Relaxed point defects in Ru6Al2Ti6Bi2K (P-4m2)

Each is one defect in a periodic cell, named by the atoms that it adds and removes. Nearby atoms may have rearranged, and its site needn't be the most stable one. Unless it was free, the lattice is the bulk crystal's, which may come from another functional.

One interstitial He atom (Al8Bi8HeK4Ru24Ti24), relaxed in r2SCAN with the lattice free:
69
Lattice="8.7068 0 0 8.7068 8.6999 0 -21.767 -21.7497 16.6023" pbc="T T T"
Ru 0 0 0.002
Ru 4.353 0 0.002
Ti 2.177 0 1.413
Ti 6.53 0 1.405
Ti 6.53 4.35 1.395
Ti 10.883 4.35 1.398
Al 4.352 2.174 1.48
Al 8.708 2.174 1.48
Al 8.708 6.526 1.48
Al 13.059 6.526 1.48
Ru 8.708 4.35 3.032
Ru 13.059 4.35 3.032
Ru -2.177 -2.18 3.07
Ru 2.177 -2.18 3.079
Ru 0.001 0 3.071
Ru 4.352 0 3.071
Ru 6.53 2.18 3.07
Ru 10.883 2.18 3.079
Ti -0.002 -2.216 4.414
Ti 4.355 -2.216 4.414
Ti 2.177 0 4.447
Ti 6.53 0 4.426
Ti 4.355 2.216 4.414
Ti 8.705 2.216 4.414
Ti -2.177 -4.35 4.461
Ti 2.177 -4.35 4.47
Bi 4.372 0 6.286
Bi 8.688 0 6.286
Bi -4.327 -4.35 6.419
Bi -0.026 -4.35 6.419
K -2.177 -10.838 8.289
He -6.53 -8.7 8.281
K -2.177 -6.562 8.289
K 2.177 -6.389 8.29
K 2.177 -2.311 8.29
Bi -13.032 -13.05 10.142
Bi -8.735 -13.05 10.142
Bi -4.333 -8.7 10.302
Bi -0.02 -8.7 10.302
Ti -13.058 -15.172 12.129
Ti -8.709 -15.172 12.129
Ti -10.883 -13.05 12.144
Ti -6.53 -13.05 12.133
Ti -8.709 -10.927 12.129
Ti -4.352 -10.927 12.129
Ti -6.53 -8.7 12.162
Ti -2.177 -8.7 12.181
Ru -17.412 -17.4 13.504
Ru -13.062 -17.4 13.504
Ru -10.883 -15.218 13.506
Ru -6.53 -15.219 13.497
Ru -8.705 -13.05 13.549
Ru -4.355 -13.05 13.549
Ru -10.883 -10.881 13.506
Ru -6.53 -10.88 13.497
Al -15.237 -17.4 15.085
Al -10.883 -17.4 15.091
Al -10.883 -13.05 15.104
Al -6.53 -13.05 15.097
Ti -17.413 -19.575 15.172
Ti -13.061 -19.575 15.172
Ti -13.061 -15.224 15.172
Ti -8.706 -15.224 15.172
Ru -19.59 -19.575 16.591
Ru -15.237 -19.574 16.587
Ru -17.413 -17.4 16.574
Ru -13.061 -17.4 16.574
Ru -15.237 -15.225 16.587
Ru -10.883 -15.225 16.591
